Relaxed structures from a DFT study of interstitial F at the Σ5 (310)[001] symmetric tilt grain boundary in CsCl-type NiAl

They can include metastable forms and reference structures, such as a clean host or a free molecule. Learned potentials proposed many of the starting structures, and made any amorphous part.

A slab (Al84FNi84, net moment 1.5 μB), relaxed in r2SCAN with the first 24 atoms held:
169
Lattice="8.5913 0 0 0 9.056 0 0 0 38.56" pbc="T T F"
Al 1.433 8.987 15.665
Al 4.297 8.987 15.665
Al 7.16 8.987 15.665
Al 1.433 2.622 16.239
Al 4.297 2.622 16.239
Al 7.16 2.622 16.239
Ni 0.001 7.125 16.329
Ni 2.865 7.125 16.329
Ni 5.728 7.125 16.329
Ni 0.001 0.925 17.533
Ni 2.865 0.925 17.533
Ni 5.728 0.925 17.533
Al 1.433 5.325 17.505
Al 4.297 5.325 17.505
Al 7.16 5.325 17.505
Ni 0.001 7.131 18.692
Ni 2.865 7.131 18.692
Ni 5.728 7.131 18.692
Al 1.433 2.632 18.786
Al 4.297 2.632 18.786
Al 7.16 2.632 18.786
Al 1.433 8.985 19.389
Al 4.297 8.985 19.389
Al 7.16 8.985 19.389
Al 1.434 8.825 6.5
Al 4.298 8.825 6.5
Al 7.162 8.825 6.5
Ni 0.002 4.574 6.643
Ni 2.865 4.575 6.643
Ni 5.729 4.574 6.643
Al 1.434 2.725 7.248
Al 4.297 2.725 7.248
Al 7.161 2.725 7.248
Ni 0.002 7.135 7.399
Ni 2.866 7.135 7.399
Ni 5.73 7.135 7.399
Ni 0.002 0.877 8.125
Ni 2.866 0.877 8.125
Ni 5.73 0.877 8.125
Al 1.434 5.374 8.339
Al 4.298 5.374 8.339
Al 7.161 5.374 8.339
Ni 0.002 3.506 9.209
Ni 2.866 3.506 9.209
Ni 5.73 3.506 9.209
Al 1.434 8.079 9.167
Al 4.298 8.079 9.167
Al 7.162 8.079 9.167
Al 1.434 1.692 10.019
Al 4.298 1.692 10.019
Al 7.162 1.692 10.019
Ni 0.002 6.283 10.15
Ni 2.866 6.283 10.15
Ni 5.729 6.283 10.15
Al 1.434 4.436 10.986
Al 4.298 4.436 10.986
Al 7.161 4.436 10.986
Ni 0.002 8.957 10.995
Ni 2.866 8.957 10.995
Ni 5.729 8.957 10.995
Ni 0.002 2.598 11.844
Ni 2.866 2.598 11.845
Ni 5.73 2.598 11.844
Al 1.434 7.179 11.937
Al 4.297 7.179 11.937
Al 7.161 7.179 11.937
Al 1.433 0.804 12.777
Al 4.297 0.804 12.777
Al 7.161 0.805 12.777
Ni 0.002 5.354 12.795
Ni 2.865 5.354 12.795
Ni 5.729 5.354 12.795
Al 1.434 3.539 13.663
Al 4.298 3.539 13.663
Al 7.161 3.539 13.663
Ni 0.002 8.096 13.777
Ni 2.866 8.095 13.778
Ni 5.729 8.096 13.777
Ni 0.001 1.692 14.533
Ni 2.865 1.692 14.532
Ni 5.729 1.692 14.533
Al 1.433 6.258 14.605
Al 4.297 6.258 14.604
Al 7.161 6.258 14.605
Ni 0.001 4.485 15.504
Ni 2.865 4.486 15.504
Ni 5.729 4.485 15.504
Ni 0.002 4.506 19.498
Ni 2.865 4.506 19.499
Ni 5.729 4.507 19.498
Al 1.434 6.271 20.426
Al 4.297 6.271 20.427
Al 7.161 6.27 20.425
Ni 0.002 1.696 20.487
Ni 2.865 1.698 20.491
Ni 5.728 1.696 20.488
Al 1.433 3.563 21.345
Al 4.298 3.563 21.345
Al 7.161 3.561 21.345
Ni 0.001 8.091 21.275
Ni 2.865 8.092 21.275
Ni 5.729 8.09 21.276
Ni 0.001 5.372 22.229
Ni 2.866 5.373 22.233
Ni 5.73 5.372 22.229
Al 1.432 0.813 22.258
Al 4.298 0.813 22.259
Al 7.161 0.815 22.257
Ni 2.866 2.645 23.148
Al 1.434 7.182 23.132
Al 4.298 7.182 23.132
Al 7.162 7.18 23.129
Ni 0.004 2.647 23.151
Ni 5.728 2.647 23.152
Al 1.433 4.468 24.044
Al 4.299 4.468 24.044
Al 7.162 4.465 24.045
Ni 2.866 8.973 24.068
Ni 5.734 8.969 24.065
Ni 8.59 8.969 24.064
Al 1.432 1.742 24.944
Al 4.301 1.742 24.944
Al 7.162 1.747 24.944
Ni 2.866 6.269 24.963
Ni 5.735 6.27 24.961
Ni 8.589 6.27 24.96
Ni 2.867 3.559 25.838
Ni 0.007 3.567 25.852
Ni 5.727 3.567 25.852
Al 1.425 8.067 25.874
Al 4.308 8.067 25.873
Al 7.162 8.068 25.878
Ni 2.867 0.857 26.739
Ni 5.739 0.863 26.744
Ni 8.587 0.863 26.744
Al 7.163 5.349 26.791
Al 1.433 5.356 26.788
Al 4.301 5.356 26.788
Al 1.436 2.673 27.654
Al 4.299 2.673 27.654
Al 7.163 2.679 27.66
Ni 2.868 7.139 27.661
Ni 5.759 7.124 27.71
Ni 8.566 7.125 27.71
Al 1.43 8.996 28.505
Al 4.304 8.997 28.506
Al 7.163 9.005 28.529
Ni 2.867 4.463 28.648
Ni 5.742 4.454 28.63
Ni 8.584 4.454 28.629
Ni 2.867 1.728 29.381
Ni 5.743 1.768 29.42
Ni 8.583 1.768 29.42
Al 1.438 6.281 29.555
Al 4.296 6.281 29.555
Al 7.163 6.255 29.759
Ni 2.867 8.122 30.197
Ni 0.015 8.154 30.213
Ni 5.719 8.154 30.212
Al 1.452 3.513 30.419
Al 4.283 3.513 30.419
Al 7.163 3.59 30.548
Al 1.464 0.686 31.277
Al 4.271 0.686 31.278
Al 7.163 0.711 31.301
F 7.164 5.266 31.333
Ni 0.068 2.413 32.028
Ni 5.667 2.413 32.029
Ni 2.867 2.455 32.024
